Relaxed surfaces of HfAs2O7 (Pa-3)

Miller indices refer to the conventional cell with roughly a = 8.7 Å. A slab's termination, or an adsorbate's site, needn't be the most stable one. Unless it was free, the lattice is the bulk crystal's, which may come from another functional.

A (100) slab (16 As, 8 Hf and 56 O atoms), relaxed in r2SCAN with the first 44 atoms held:
80
Lattice="8.7701 0 0 0 8.7701 0 0 0 33.2657" pbc="T T F"
O 3.616 3.877 11.885
O 0.769 8.262 11.885
O 8.001 3.877 12.611
O 5.154 8.262 12.611
As 3.392 3.392 13.448
As 0.993 7.777 13.448
O 3.877 1.83 13.671
O 0.508 6.215 13.671
O 1.83 3.616 13.932
O 2.555 8.001 13.932
O 0 0 14.44
Hf 4.385 0 14.44
Hf 0 4.385 14.44
O 4.385 4.385 14.44
O 6.215 0.769 14.949
O 6.94 5.154 14.949
O 8.262 2.555 15.21
O 4.893 6.94 15.21
As 7.777 0.993 15.433
As 5.378 5.378 15.433
O 3.616 0.508 16.27
O 0.769 4.893 16.27
O 8.001 0.508 16.996
O 5.154 4.893 16.996
As 3.392 0.993 17.833
As 0.993 5.378 17.833
O 3.877 2.555 18.056
O 0.508 6.94 18.056
O 1.83 0.769 18.317
O 2.555 5.154 18.317
Hf 0 0 18.825
O 4.385 0 18.825
O 0 4.385 18.825
Hf 4.385 4.385 18.825
O 6.215 3.616 19.334
O 6.94 8.001 19.334
O 8.262 1.83 19.595
O 4.893 6.215 19.595
As 7.777 3.392 19.818
As 5.378 7.777 19.818
O 3.616 3.877 20.655
O 0.769 8.262 20.655
O 8.001 3.877 21.381
O 5.154 8.262 21.381
O 3.899 0.505 7.667
O 0.486 4.89 7.667
As 3.447 1.241 9.016
As 0.938 5.626 9.016
O 3.847 2.898 9.209
O 0.539 7.283 9.209
O 1.831 1.079 9.549
O 2.554 5.464 9.549
Hf 0.132 0.207 10.163
Hf 4.253 4.592 10.163
O 4.268 0.592 10.475
O 8.258 2.182 10.477
O 6.25 4.073 10.454
O 0.117 4.977 10.475
O 4.898 6.567 10.477
O 6.906 8.458 10.454
As 7.814 3.724 10.955
As 5.342 8.109 10.955
As 3.429 3.724 22.311
As 0.957 8.109 22.311
O 8.653 0.592 22.791
O 3.872 2.182 22.789
O 1.865 4.073 22.812
O 4.502 4.977 22.791
O 0.513 6.567 22.789
O 2.521 8.458 22.812
Hf 4.517 0.207 23.103
Hf 8.638 4.592 23.103
O 6.216 1.079 23.717
O 6.939 5.464 23.717
O 8.232 2.898 24.057
O 4.924 7.283 24.057
As 7.832 1.241 24.25
As 5.323 5.626 24.25
O 8.284 0.505 25.599
O 4.871 4.89 25.599
